Relaxed structures from a DFT study of Bi on W's site in free-standing monolayer 2H-WS2

They can include metastable forms and reference structures, such as a clean host or a free molecule. Learned potentials proposed many of the starting structures, and made any amorphous part.

A slab (BiS72W35, net moment 1 μB), relaxed in HSE06:
108
Lattice="18.9535 0 0 -9.4768 16.4142 0 0 0 19" pbc="T T F"
S 6.328 1.83 7.944
S 9.476 1.83 7.943
S 12.624 1.83 7.944
S -0.001 2.106 7.923
S 4.746 4.565 7.945
S 7.9 4.562 7.944
S 11.053 4.562 7.944
S 14.206 4.565 7.945
S -1.604 4.682 7.926
S 1.602 4.681 7.926
S -3.168 7.328 7.938
S -0.001 7.346 7.937
S 3.167 7.328 7.938
S 6.321 7.292 7.943
S 9.476 7.29 7.943
S 12.631 7.292 7.943
S -4.72 10.015 7.937
S -1.573 10.037 7.937
S 1.572 10.037 7.937
S 4.719 10.015 7.937
S 7.892 10.015 7.945
S 11.061 10.015 7.945
S -6.251 12.699 7.936
S -3.122 12.742 7.937
S 3.121 12.742 7.937
S 6.249 12.699 7.936
S -0.001 12.757 7.936
S -7.624 15.374 7.899
S 7.623 15.375 7.899
S -4.611 15.463 7.927
S -1.547 15.492 7.937
S 1.546 15.492 7.937
S 4.61 15.463 7.927
S 3.144 1.817 7.977
S 15.809 1.817 7.978
S 9.476 12.746 7.956
W 9.476 0.001 9.503
W 4.744 2.738 9.502
W 7.902 2.74 9.503
W 11.051 2.74 9.503
W 14.209 2.738 9.502
W -1.595 2.905 9.501
W 1.594 2.904 9.501
W -3.18 5.524 9.502
W -0.001 5.548 9.502
W 3.179 5.523 9.502
W 6.322 5.474 9.503
W 9.476 5.472 9.504
W 12.631 5.474 9.503
W -4.741 8.211 9.503
W -1.583 8.232 9.503
W 1.582 8.232 9.503
W 4.74 8.211 9.503
W 7.898 8.197 9.503
W 11.054 8.197 9.503
W -6.286 10.904 9.503
W -3.144 10.93 9.503
W -0.001 10.944 9.503
W 3.142 10.93 9.503
W 6.285 10.904 9.503
W 9.476 10.926 9.502
W -7.822 13.577 9.501
W -4.677 13.645 9.502
W 4.675 13.645 9.502
W 7.821 13.577 9.501
W -1.559 13.668 9.503
W 1.558 13.668 9.503
W -6.16 16.338 9.5
W 6.158 16.338 9.5
Bi 9.477 16.318 9.499
W -3.099 16.408 9.502
W 3.098 16.408 9.502
S 3.143 1.816 11.024
S 15.81 1.816 11.024
S 9.476 12.747 11.047
S 6.327 1.829 11.061
S 9.476 1.829 11.063
S 12.625 1.829 11.061
S -0.001 2.105 11.078
S 4.746 4.564 11.06
S 7.899 4.562 11.062
S 11.053 4.562 11.062
S 14.207 4.564 11.06
S -1.603 4.68 11.077
S 1.602 4.68 11.077
S -3.168 7.327 11.068
S -0.001 7.345 11.069
S 3.167 7.327 11.068
S 6.321 7.292 11.063
S 9.476 7.29 11.064
S 12.632 7.292 11.063
S -4.721 10.015 11.07
S -1.573 10.037 11.07
S 1.572 10.037 11.07
S 4.719 10.015 11.07
S 7.892 10.016 11.06
S 11.06 10.016 11.06
S -6.251 12.701 11.067
S -3.123 12.743 11.069
S 3.121 12.743 11.069
S 6.25 12.701 11.067
S -0.001 12.757 11.07
S -7.625 15.375 11.101
S 7.624 15.375 11.101
S -4.613 15.463 11.076
S -1.548 15.493 11.069
S 1.547 15.493 11.069
S 4.612 15.463 11.076

A slab (BiS72W35, charge +2, net moment 1 μB), relaxed in HSE06:
108
Lattice="18.9535 0 0 -9.4768 16.4142 0 0 0 19" pbc="T T F"
S 6.336 1.831 7.939
S 9.478 1.83 7.936
S 12.62 1.831 7.939
S 0.001 2.105 7.922
S 4.754 4.563 7.942
S 7.903 4.564 7.939
S 11.053 4.564 7.939
S 14.202 4.563 7.942
S -1.605 4.685 7.917
S 1.607 4.684 7.917
S -3.169 7.324 7.934
S 0.001 7.34 7.935
S 3.172 7.324 7.934
S 6.326 7.293 7.935
S 9.478 7.29 7.939
S 12.63 7.293 7.935
S -4.719 10.009 7.933
S -1.572 10.032 7.931
S 1.574 10.032 7.931
S 4.721 10.009 7.934
S 7.897 10.016 7.939
S 11.059 10.016 7.939
S -6.233 12.69 7.925
S -3.115 12.739 7.933
S 3.118 12.739 7.933
S 6.235 12.69 7.925
S 0.001 12.752 7.931
S -7.617 15.374 7.909
S 7.619 15.373 7.909
S -4.599 15.46 7.92
S -1.543 15.492 7.933
S 1.546 15.492 7.933
S 4.602 15.46 7.92
S 3.145 1.821 7.974
S 15.811 1.821 7.975
S 9.477 12.764 7.962
W 9.478 0.004 9.5
W 4.752 2.735 9.5
W 7.907 2.741 9.5
W 11.049 2.741 9.5
W 14.204 2.735 9.5
W -1.601 2.923 9.5
W 1.604 2.922 9.5
W -3.181 5.516 9.5
W 0.001 5.536 9.5
W 3.183 5.516 9.5
W 6.327 5.478 9.5
W 9.478 5.472 9.5
W 12.629 5.478 9.5
W -1.584 8.229 9.5
W 1.586 8.229 9.5
W 4.747 8.204 9.5
W 7.899 8.199 9.5
W 11.057 8.199 9.5
W 14.209 8.205 9.5
W -6.288 10.902 9.5
W -3.14 10.926 9.5
W 0.001 10.938 9.5
W 3.142 10.926 9.5
W 6.29 10.902 9.5
W 9.478 10.927 9.5
W -7.78 13.57 9.5
W -4.671 13.644 9.5
W 4.674 13.644 9.5
W 7.783 13.569 9.5
W -1.554 13.666 9.5
W 1.557 13.666 9.5
W -6.137 16.333 9.499
W 6.138 16.332 9.5
W -3.096 16.412 9.5
W 3.098 16.412 9.5
Bi 9.478 16.361 9.499
S 3.145 1.821 11.025
S 15.811 1.821 11.025
S 9.478 12.764 11.038
S 6.336 1.831 11.061
S 9.478 1.83 11.064
S 12.62 1.831 11.061
S 0.001 2.105 11.077
S 4.754 4.563 11.058
S 7.903 4.564 11.061
S 11.053 4.564 11.061
S 14.202 4.563 11.058
S -1.605 4.685 11.083
S 1.607 4.684 11.083
S -3.169 7.324 11.066
S 0.001 7.34 11.065
S 3.172 7.324 11.066
S 6.326 7.293 11.065
S 9.478 7.291 11.061
S 12.63 7.293 11.065
S -4.719 10.009 11.066
S -1.572 10.032 11.069
S 1.574 10.032 11.069
S 4.721 10.009 11.066
S 7.897 10.016 11.06
S 11.059 10.016 11.061
S -6.233 12.691 11.074
S -3.115 12.739 11.067
S 3.118 12.739 11.067
S 6.235 12.691 11.075
S 0.001 12.752 11.069
S -7.617 15.373 11.09
S 7.62 15.373 11.091
S -4.6 15.46 11.079
S -1.544 15.492 11.067
S 1.546 15.492 11.067
S 4.602 15.46 11.08

A slab (BiS72W35, charge -1), relaxed in r2SCAN+rVV10:
108
Lattice="19.0199 0 0 -9.5099 16.4717 0 0 0 19" pbc="T T F"
S 6.354 1.834 7.936
S 9.514 1.835 7.933
S 12.675 1.835 7.935
S 0.005 2.117 7.898
S 4.766 4.584 7.936
S 7.932 4.579 7.933
S 11.096 4.579 7.933
S 14.262 4.584 7.935
S -1.605 4.685 7.923
S 1.613 4.683 7.924
S 6.348 7.321 7.934
S 9.514 7.32 7.934
S 12.681 7.321 7.933
S -3.171 7.352 7.926
S 0.004 7.367 7.926
S 3.18 7.352 7.926
S -4.729 10.049 7.927
S 4.737 10.049 7.927
S -1.573 10.073 7.926
S 1.581 10.073 7.926
S 7.927 10.058 7.937
S 11.102 10.059 7.937
S -6.255 12.739 7.925
S 6.264 12.739 7.925
S -3.128 12.791 7.928
S 0.004 12.804 7.927
S 3.136 12.791 7.927
S -7.672 15.415 7.898
S 7.683 15.415 7.9
S -4.647 15.526 7.925
S -1.554 15.549 7.927
S 1.561 15.548 7.927
S 4.654 15.525 7.924
S 3.172 1.83 7.961
S 15.86 1.829 7.963
S 9.515 12.818 7.963
Bi 0.007 0.002 9.5
W 9.514 0 9.497
W 14.265 2.75 9.497
W 4.765 2.75 9.498
W 7.934 2.751 9.497
W 11.095 2.751 9.496
W -1.607 2.89 9.498
W 1.62 2.888 9.499
W -3.184 5.544 9.496
W 3.192 5.544 9.497
W 6.35 5.494 9.497
W 9.514 5.492 9.496
W 12.679 5.494 9.496
W 0.004 5.563 9.497
W -4.749 8.239 9.497
W 4.757 8.239 9.497
W 7.93 8.232 9.497
W 11.098 8.232 9.497
W -1.583 8.26 9.496
W 1.591 8.26 9.497
W -6.3 10.942 9.498
W 6.308 10.941 9.498
W -3.147 10.97 9.497
W 0.004 10.983 9.497
W 3.156 10.97 9.497
W 9.514 10.977 9.499
W -7.811 13.632 9.5
W 7.822 13.632 9.5
W -4.69 13.693 9.499
W -1.56 13.719 9.497
W 1.569 13.719 9.497
W 4.698 13.693 9.498
W -6.198 16.428 9.5
W 6.207 16.425 9.499
W -3.112 16.463 9.498
W 3.12 16.464 9.497
S 3.173 1.831 11.036
S 15.858 1.83 11.034
S 9.515 12.816 11.037
S 6.355 1.835 11.059
S 9.515 1.836 11.06
S 12.674 1.835 11.058
S 0.005 2.119 11.1
S 4.767 4.585 11.058
S 7.932 4.579 11.059
S 11.097 4.579 11.059
S 14.262 4.585 11.058
S -1.605 4.687 11.071
S 1.613 4.685 11.071
S 6.347 7.321 11.06
S 9.514 7.319 11.06
S 12.681 7.32 11.06
S -3.171 7.352 11.067
S 0.004 7.368 11.067
S 3.179 7.352 11.067
S -4.728 10.048 11.068
S 4.736 10.048 11.068
S -1.573 10.072 11.067
S 1.581 10.073 11.067
S 7.926 10.057 11.059
S 11.102 10.057 11.059
S -6.254 12.738 11.073
S 6.263 12.738 11.072
S -3.127 12.791 11.068
S 0.004 12.804 11.068
S 3.135 12.791 11.068
S -7.672 15.415 11.102
S 7.682 15.416 11.099
S -4.645 15.526 11.072
S -1.553 15.549 11.068
S 1.561 15.549 11.067
S 4.652 15.525 11.072

A slab (BiS72W35, charge -1, net moment 2 μB), relaxed in r2SCAN+rVV10:
108
Lattice="19.0199 0 0 -9.5099 16.4717 0 0 0 19" pbc="T T F"
S 6.348 1.831 7.938
S 9.511 1.831 7.938
S 12.673 1.83 7.94
S 0.001 2.108 7.869
S 4.76 4.578 7.939
S 7.927 4.575 7.938
S 11.094 4.574 7.939
S 14.26 4.577 7.94
S -1.603 4.676 7.923
S 1.604 4.677 7.922
S -3.176 7.346 7.933
S 3.177 7.348 7.932
S 6.343 7.317 7.938
S 9.51 7.315 7.938
S 12.678 7.317 7.938
S 0 7.364 7.93
S -4.738 10.05 7.932
S -1.578 10.07 7.932
S 1.579 10.07 7.932
S 4.739 10.052 7.932
S 7.921 10.053 7.941
S 11.099 10.053 7.94
S -6.28 12.752 7.932
S -3.136 12.788 7.931
S 0.001 12.801 7.932
S 3.137 12.788 7.933
S 6.281 12.753 7.934
S -7.664 15.429 7.858
S 7.664 15.429 7.86
S -4.648 15.519 7.923
S -1.557 15.544 7.932
S 1.559 15.545 7.933
S 4.649 15.52 7.926
S 3.154 1.821 7.968
S 15.866 1.822 7.969
S 9.51 12.798 7.952
W 4.758 2.744 9.499
W 7.929 2.746 9.501
W 11.092 2.746 9.502
W 14.263 2.744 9.502
W -1.603 2.889 9.5
W 1.602 2.891 9.498
W -3.185 5.534 9.501
W 3.185 5.535 9.499
W 6.343 5.49 9.5
W 9.51 5.488 9.501
W 12.678 5.49 9.501
W 0 5.557 9.499
W -4.755 8.237 9.501
W 4.756 8.237 9.501
W 7.926 8.227 9.501
W 11.095 8.227 9.502
W -1.587 8.257 9.501
W 1.588 8.257 9.501
W -6.31 10.947 9.501
W 6.311 10.947 9.502
W -3.154 10.968 9.501
W 0 10.98 9.502
W 3.155 10.968 9.502
W 9.51 10.968 9.502
W -7.856 13.634 9.5
W 7.857 13.635 9.502
W -4.699 13.694 9.501
W -1.566 13.714 9.502
W 1.567 13.714 9.503
W 4.7 13.695 9.503
W -6.201 16.406 9.499
W 6.203 16.407 9.502
Bi 9.51 16.401 9.499
W -3.118 16.461 9.5
W 0.001 16.469 9.502
W 3.119 16.461 9.503
S 3.153 1.822 11.03
S 15.867 1.822 11.033
S 6.347 1.831 11.062
S 9.51 1.832 11.065
S 12.673 1.831 11.064
S 0.002 2.108 11.129
S 4.76 4.577 11.06
S 7.926 4.575 11.063
S 11.094 4.575 11.064
S 14.261 4.577 11.062
S -1.602 4.675 11.077
S 1.604 4.676 11.076
S -3.175 7.346 11.069
S 3.176 7.346 11.069
S 6.342 7.316 11.064
S 9.51 7.315 11.065
S 12.678 7.317 11.065
S 0 7.363 11.07
S -4.738 10.05 11.071
S -1.578 10.069 11.071
S 1.579 10.069 11.071
S 4.738 10.05 11.071
S 7.921 10.053 11.063
S 11.099 10.053 11.063
S -6.28 12.753 11.069
S -3.136 12.788 11.071
S 0 12.8 11.072
S 3.137 12.788 11.072
S 6.281 12.753 11.071
S 9.511 12.798 11.05
S -7.663 15.43 11.141
S 7.666 15.431 11.142
S -4.649 15.52 11.076
S -1.558 15.545 11.07
S 1.558 15.545 11.071
S 4.65 15.521 11.078

A slab (BiS72W35, charge -1), relaxed in HSE06:
108
Lattice="18.9535 0 0 -9.4768 16.4142 0 0 0 19" pbc="T T F"
S 6.33 1.826 7.944
S 9.478 1.827 7.942
S 12.625 1.826 7.944
S -0.001 2.111 7.91
S 4.747 4.568 7.944
S 7.901 4.561 7.942
S 11.054 4.561 7.942
S 14.208 4.567 7.944
S -1.603 4.67 7.931
S 1.604 4.667 7.931
S -3.164 7.325 7.934
S 0.001 7.34 7.935
S 3.165 7.324 7.934
S 6.321 7.293 7.942
S 9.477 7.292 7.942
S 12.633 7.293 7.942
S -4.715 10.012 7.934
S -1.571 10.036 7.934
S 1.572 10.035 7.934
S 4.716 10.011 7.934
S 7.894 10.02 7.944
S 11.06 10.02 7.944
S -6.236 12.691 7.931
S -3.12 12.744 7.935
S 3.121 12.744 7.935
S 6.237 12.692 7.931
S 0.001 12.757 7.934
S -7.644 15.356 7.905
S 7.649 15.36 7.911
S -4.632 15.469 7.931
S -1.551 15.492 7.934
S 1.551 15.492 7.934
S 4.631 15.468 7.931
S 3.16 1.823 7.968
S 15.798 1.822 7.969
S 9.478 12.767 7.968
W 4.746 2.74 9.5
W 7.903 2.739 9.5
W 11.052 2.739 9.5
W 14.21 2.739 9.5
W -1.606 2.881 9.5
W 1.611 2.876 9.5
W -3.177 5.525 9.5
W 0.001 5.542 9.5
W 3.177 5.524 9.5
W 6.324 5.474 9.5
W 9.477 5.471 9.5
W 12.631 5.473 9.5
W -4.736 8.208 9.5
W -1.581 8.23 9.5
W 1.582 8.23 9.5
W 4.737 8.208 9.5
W 7.899 8.201 9.5
W 11.056 8.201 9.5
W -6.28 10.9 9.5
W -3.14 10.93 9.5
W 0.001 10.943 9.5
W 3.141 10.93 9.5
W 6.282 10.901 9.5
W 9.477 10.935 9.5
W -7.788 13.58 9.5
W -4.677 13.643 9.5
W 4.677 13.643 9.5
W 7.79 13.582 9.5
W -1.558 13.669 9.5
W 1.559 13.668 9.5
Bi -9.465 16.411 9.5
W -6.179 16.37 9.5
W -3.104 16.403 9.5
W 0 16.412 9.5
W 3.104 16.403 9.5
W 6.18 16.365 9.5
S 3.16 1.823 11.033
S 15.798 1.822 11.031
S 9.478 12.767 11.032
S 6.33 1.826 11.057
S 9.478 1.827 11.059
S 12.626 1.826 11.057
S -0.002 2.111 11.09
S 4.747 4.568 11.057
S 7.901 4.561 11.059
S 11.054 4.561 11.059
S 14.208 4.567 11.057
S -1.603 4.67 11.07
S 1.604 4.666 11.069
S -3.164 7.325 11.066
S 0.001 7.34 11.066
S 3.165 7.324 11.066
S 6.321 7.293 11.059
S 9.477 7.292 11.059
S 12.633 7.293 11.059
S -4.715 10.011 11.066
S -1.571 10.036 11.066
S 1.572 10.035 11.066
S 4.716 10.011 11.066
S 7.894 10.02 11.057
S 11.06 10.02 11.057
S -6.236 12.691 11.069
S -3.12 12.744 11.066
S 3.121 12.744 11.066
S 6.237 12.692 11.069
S 0.001 12.757 11.066
S -7.644 15.356 11.095
S 7.649 15.36 11.089
S -4.632 15.469 11.069
S -1.551 15.492 11.066
S 1.551 15.492 11.066
S 4.632 15.468 11.07

A slab (BiS72W35, charge -1, net moment 2 μB), relaxed in HSE06:
108
Lattice="18.9535 0 0 -9.4768 16.4142 0 0 0 19" pbc="T T F"
S 6.326 1.826 7.942
S 9.477 1.826 7.941
S 12.628 1.825 7.943
S 0.001 2.104 7.877
S 4.744 4.563 7.943
S 7.9 4.56 7.942
S 11.055 4.56 7.942
S 14.21 4.563 7.944
S -1.597 4.661 7.928
S 1.598 4.662 7.928
S -3.165 7.322 7.936
S 0 7.339 7.934
S 3.165 7.323 7.936
S 6.32 7.292 7.941
S 9.477 7.291 7.941
S 12.634 7.292 7.941
S -4.721 10.017 7.935
S -1.573 10.036 7.935
S 1.573 10.036 7.935
S 4.722 10.017 7.935
S 7.893 10.018 7.943
S 11.061 10.019 7.944
S -6.26 12.711 7.937
S -3.126 12.745 7.934
S 3.126 12.744 7.934
S 6.259 12.71 7.937
S 0 12.757 7.934
S -7.63 15.375 7.862
S 7.631 15.375 7.863
S -4.631 15.467 7.928
S -1.552 15.491 7.935
S 1.552 15.491 7.936
S 4.631 15.466 7.929
S 3.143 1.817 7.975
S 15.81 1.816 7.975
S 9.477 12.752 7.956
W 4.743 2.736 9.5
W 7.901 2.738 9.5
W 11.053 2.738 9.5
W 14.211 2.736 9.5
W -1.596 2.882 9.5
W 1.596 2.883 9.5
W -3.174 5.517 9.5
W 0.001 5.54 9.5
W 3.175 5.518 9.499
W 6.321 5.472 9.499
W 9.477 5.471 9.499
W 12.633 5.472 9.5
W -4.739 8.21 9.5
W -1.582 8.229 9.499
W 1.582 8.229 9.499
W 4.739 8.21 9.499
W 7.898 8.199 9.5
W 11.056 8.199 9.5
W -6.288 10.91 9.5
W -3.144 10.931 9.5
W 0 10.943 9.5
W 3.144 10.931 9.5
W 6.288 10.91 9.5
W 9.477 10.929 9.5
W -7.831 13.588 9.5
W -4.683 13.649 9.5
W 4.682 13.648 9.5
W 7.831 13.587 9.5
W -1.561 13.667 9.5
W 1.561 13.667 9.5
W -6.179 16.349 9.5
W 6.178 16.349 9.5
Bi 9.477 16.335 9.5
W -3.107 16.405 9.5
W 0 16.412 9.5
W 3.106 16.405 9.5
S 3.144 1.817 11.025
S 15.81 1.816 11.025
S 9.477 12.752 11.045
S 6.326 1.826 11.057
S 9.477 1.827 11.058
S 12.627 1.826 11.057
S 0.001 2.105 11.123
S 4.744 4.563 11.056
S 7.9 4.56 11.057
S 11.055 4.56 11.057
S 14.21 4.563 11.056
S -1.597 4.662 11.071
S 1.598 4.662 11.071
S -3.165 7.323 11.063
S 0 7.339 11.065
S 3.165 7.323 11.063
S 6.32 7.292 11.058
S 9.477 7.29 11.058
S 12.634 7.292 11.058
S -4.721 10.017 11.064
S -1.573 10.036 11.064
S 1.573 10.036 11.064
S 4.722 10.017 11.064
S 7.893 10.018 11.056
S 11.061 10.018 11.056
S -6.259 12.711 11.063
S -3.126 12.744 11.065
S 3.125 12.744 11.065
S 6.259 12.71 11.063
S 0 12.757 11.065
S -7.63 15.376 11.138
S 7.63 15.375 11.137
S -4.631 15.467 11.071
S -1.552 15.491 11.064
S 1.552 15.491 11.064
S 4.631 15.466 11.071

A slab (BiS72W35, charge -1), relaxed in HSE06:
108
Lattice="18.9535 0 0 -9.4768 16.4142 0 0 0 19" pbc="T T F"
S 6.329 1.825 7.944
S 9.477 1.826 7.942
S 12.625 1.825 7.944
S 0 2.111 7.909
S 4.746 4.567 7.944
S 7.9 4.56 7.942
S 11.053 4.56 7.942
S 14.208 4.567 7.944
S -1.604 4.667 7.932
S 1.604 4.667 7.931
S -3.164 7.324 7.935
S 0 7.338 7.935
S 3.164 7.324 7.934
S 6.321 7.292 7.941
S 9.477 7.291 7.941
S 12.633 7.292 7.942
S -4.715 10.01 7.934
S -1.571 10.034 7.934
S 1.571 10.034 7.934
S 4.715 10.01 7.934
S 7.894 10.019 7.943
S 11.06 10.019 7.943
S -6.236 12.69 7.93
S -3.12 12.743 7.934
S 3.12 12.743 7.934
S 6.236 12.69 7.93
S 0 12.756 7.934
S -7.648 15.357 7.908
S 7.648 15.357 7.908
S -4.632 15.468 7.931
S -1.551 15.491 7.934
S 1.551 15.491 7.934
S 4.632 15.468 7.931
S 3.158 1.822 7.968
S 15.796 1.822 7.969
S 9.477 12.767 7.968
Bi 0 0 9.5
W 4.745 2.738 9.5
W 7.902 2.738 9.5
W 11.051 2.738 9.5
W 14.209 2.738 9.5
W -1.609 2.878 9.501
W 1.609 2.878 9.5
W -3.177 5.523 9.501
W 0 5.541 9.501
W 3.177 5.523 9.501
W 6.324 5.473 9.5
W 9.477 5.47 9.5
W 12.63 5.473 9.5
W -4.736 8.207 9.5
W -1.581 8.229 9.501
W 1.581 8.229 9.5
W 4.736 8.207 9.5
W 7.898 8.2 9.5
W 11.056 8.2 9.5
W -6.281 10.9 9.5
W -3.14 10.929 9.5
W 0 10.942 9.5
W 3.14 10.929 9.5
W 6.281 10.9 9.499
W 9.477 10.934 9.499
W -7.788 13.581 9.5
W -4.677 13.642 9.5
W 4.677 13.642 9.499
W 7.789 13.581 9.499
W -1.559 13.668 9.5
W 1.559 13.668 9.5
W -6.179 16.367 9.5
W -3.104 16.402 9.5
W 0 16.411 9.5
W 3.104 16.402 9.5
W 6.179 16.367 9.5
S 3.158 1.821 11.032
S 15.796 1.821 11.032
S 9.477 12.767 11.031
S 6.329 1.825 11.057
S 9.477 1.826 11.059
S 12.625 1.825 11.057
S 0 2.111 11.092
S 4.746 4.567 11.057
S 7.9 4.56 11.059
S 11.053 4.56 11.059
S 14.207 4.567 11.057
S -1.604 4.667 11.07
S 1.604 4.667 11.07
S -3.164 7.324 11.066
S 0 7.339 11.066
S 3.164 7.324 11.066
S 6.321 7.293 11.058
S 9.477 7.291 11.058
S 12.633 7.292 11.059
S -4.715 10.011 11.066
S -1.571 10.035 11.066
S 1.571 10.035 11.066
S 4.715 10.011 11.066
S 7.894 10.019 11.056
S 11.06 10.019 11.056
S -6.236 12.69 11.069
S -3.12 12.743 11.065
S 3.121 12.743 11.065
S 6.236 12.69 11.069
S 0 12.756 11.066
S -7.648 15.357 11.091
S 7.648 15.357 11.091
S -4.632 15.468 11.069
S -1.551 15.491 11.066
S 1.551 15.491 11.066
S 4.632 15.468 11.069

A slab (BiS72W35, charge -2, net moment 1 μB), relaxed in r2SCAN+rVV10:
108
Lattice="19.0199 0 0 -9.5099 16.4717 0 0 0 19" pbc="T T F"
S 6.351 1.832 7.94
S 9.514 1.833 7.938
S 12.676 1.832 7.939
S 0.004 2.112 7.864
S 4.763 4.583 7.94
S 7.93 4.578 7.938
S 11.097 4.578 7.938
S 14.265 4.583 7.939
S -1.6 4.67 7.927
S 1.607 4.669 7.927
S -3.169 7.348 7.931
S 3.176 7.348 7.931
S 6.345 7.322 7.938
S 9.514 7.321 7.938
S 12.682 7.321 7.938
S 0.004 7.363 7.93
S -4.731 10.053 7.931
S -1.574 10.072 7.93
S 1.581 10.072 7.93
S 4.738 10.052 7.931
S 7.925 10.061 7.94
S 11.102 10.061 7.94
S -6.266 12.751 7.927
S -3.132 12.793 7.93
S 0.004 12.804 7.93
S 3.139 12.793 7.93
S 6.273 12.751 7.928
S -7.678 15.418 7.864
S 7.686 15.418 7.865
S -4.663 15.528 7.928
S -1.558 15.548 7.931
S 1.565 15.548 7.931
S 4.669 15.528 7.927
S 3.169 1.829 7.962
S 15.86 1.828 7.963
S 9.514 12.818 7.962
Bi 0.004 0.001 9.499
W 4.761 2.748 9.5
W 7.932 2.748 9.5
W 11.095 2.748 9.5
W 14.266 2.748 9.5
W -1.61 2.874 9.5
W 1.619 2.872 9.5
W -3.178 5.538 9.5
W 3.185 5.538 9.5
W 6.347 5.494 9.5
W 9.514 5.492 9.5
W 12.681 5.494 9.5
W 0.004 5.556 9.5
W -4.748 8.239 9.5
W 4.755 8.239 9.5
W 7.928 8.234 9.5
W 11.099 8.234 9.5
W -1.582 8.259 9.5
W 1.589 8.259 9.5
W 6.309 10.95 9.5
W -6.302 10.95 9.5
W -3.148 10.971 9.5
W 0.003 10.983 9.5
W 3.156 10.971 9.5
W 9.514 10.98 9.5
W -7.826 13.639 9.5
W 7.834 13.639 9.5
W -4.696 13.696 9.5
W -1.563 13.718 9.5
W 1.57 13.718 9.5
W 4.703 13.696 9.5
W -6.212 16.436 9.5
W 6.219 16.434 9.5
W -3.121 16.46 9.5
W 0.003 16.469 9.5
W 3.128 16.46 9.5
S 3.17 1.829 11.038
S 15.859 1.829 11.037
S 9.514 12.818 11.038
S 6.351 1.832 11.06
S 9.514 1.833 11.062
S 12.676 1.832 11.06
S 0.004 2.111 11.135
S 4.763 4.583 11.06
S 7.93 4.578 11.062
S 11.097 4.578 11.061
S 14.265 4.583 11.06
S -1.6 4.67 11.073
S 1.607 4.669 11.073
S -3.169 7.348 11.069
S 3.176 7.348 11.069
S 6.345 7.321 11.062
S 9.514 7.321 11.062
S 12.682 7.321 11.062
S 0.004 7.363 11.07
S -4.731 10.053 11.069
S -1.574 10.072 11.07
S 1.581 10.072 11.07
S 4.738 10.052 11.069
S 7.925 10.061 11.061
S 11.102 10.061 11.061
S -6.266 12.751 11.073
S -3.131 12.793 11.07
S 0.004 12.804 11.07
S 3.139 12.793 11.07
S 6.273 12.751 11.073
S -7.679 15.418 11.136
S 7.687 15.418 11.135
S -4.663 15.528 11.073
S -1.558 15.548 11.069
S 1.565 15.548 11.069
S 4.669 15.528 11.073

A slab (BiS72W35, charge -2, net moment 1 μB), relaxed in HSE06:
108
Lattice="18.9535 0 0 -9.4768 16.4142 0 0 0 19" pbc="T T F"
S 6.327 1.824 7.944
S 9.477 1.825 7.942
S 12.628 1.824 7.944
S -0.001 2.105 7.872
S 1.598 4.65 7.932
S 4.743 4.567 7.944
S 7.899 4.56 7.942
S 11.055 4.56 7.942
S 14.211 4.566 7.944
S -1.598 4.652 7.932
S -3.161 7.321 7.936
S 0.001 7.334 7.935
S 3.162 7.32 7.936
S 6.32 7.294 7.942
S 9.477 7.293 7.942
S 12.635 7.294 7.942
S -4.717 10.015 7.936
S -1.571 10.035 7.935
S 1.572 10.035 7.935
S 4.718 10.015 7.936
S 7.894 10.023 7.944
S 11.061 10.023 7.944
S -6.247 12.704 7.932
S -3.124 12.747 7.935
S 3.125 12.746 7.935
S 6.249 12.705 7.932
S 0 12.757 7.935
S -7.65 15.359 7.868
S 7.654 15.363 7.874
S -4.649 15.472 7.932
S -1.556 15.492 7.936
S 1.556 15.491 7.936
S 4.649 15.472 7.932
S 3.158 1.822 7.967
S 15.798 1.822 7.968
S 9.477 12.769 7.967
W 4.744 2.738 9.5
W 7.902 2.738 9.5
W 11.053 2.737 9.5
W 14.211 2.738 9.5
W -1.609 2.863 9.5
W 1.612 2.86 9.5
W -3.17 5.518 9.5
W 0 5.534 9.5
W 3.171 5.518 9.5
W 6.322 5.474 9.5
W 9.477 5.471 9.5
W 12.632 5.473 9.5
W -4.735 8.209 9.5
W -1.58 8.228 9.5
W 1.581 8.228 9.5
W 4.735 8.209 9.5
W 7.898 8.202 9.5
W 11.057 8.202 9.5
W -6.283 10.909 9.5
W -3.141 10.931 9.5
W 0 10.942 9.5
W 3.142 10.931 9.5
W 6.284 10.909 9.5
W 9.477 10.937 9.5
W -7.804 13.587 9.5
W -4.683 13.647 9.5
W 4.684 13.647 9.5
W 7.805 13.589 9.5
W -1.561 13.668 9.5
W 1.561 13.668 9.5
Bi -9.466 16.411 9.5
W -6.193 16.379 9.5
W -3.112 16.401 9.5
W 0 16.41 9.5
W 3.113 16.401 9.5
W 6.193 16.376 9.5
S 3.158 1.822 11.033
S 15.798 1.822 11.032
S 9.477 12.769 11.033
S 6.327 1.824 11.056
S 9.477 1.825 11.057
S 12.628 1.824 11.056
S -0.001 2.105 11.128
S 4.743 4.567 11.056
S 7.899 4.56 11.057
S 11.055 4.56 11.057
S 14.211 4.566 11.056
S -1.598 4.652 11.068
S 1.598 4.65 11.068
S -3.161 7.321 11.064
S 0.001 7.334 11.065
S 3.162 7.32 11.064
S 6.32 7.294 11.057
S 9.477 7.293 11.057
S 12.635 7.294 11.057
S -4.717 10.015 11.064
S -1.571 10.035 11.065
S 1.572 10.035 11.065
S 4.718 10.015 11.064
S 7.893 10.023 11.055
S 11.061 10.023 11.056
S -6.247 12.704 11.068
S -3.124 12.747 11.065
S 3.125 12.746 11.065
S 6.248 12.705 11.068
S 0 12.757 11.065
S -7.65 15.359 11.132
S 7.654 15.363 11.126
S -4.649 15.472 11.068
S -1.556 15.491 11.064
S 1.556 15.491 11.064
S 4.649 15.472 11.068
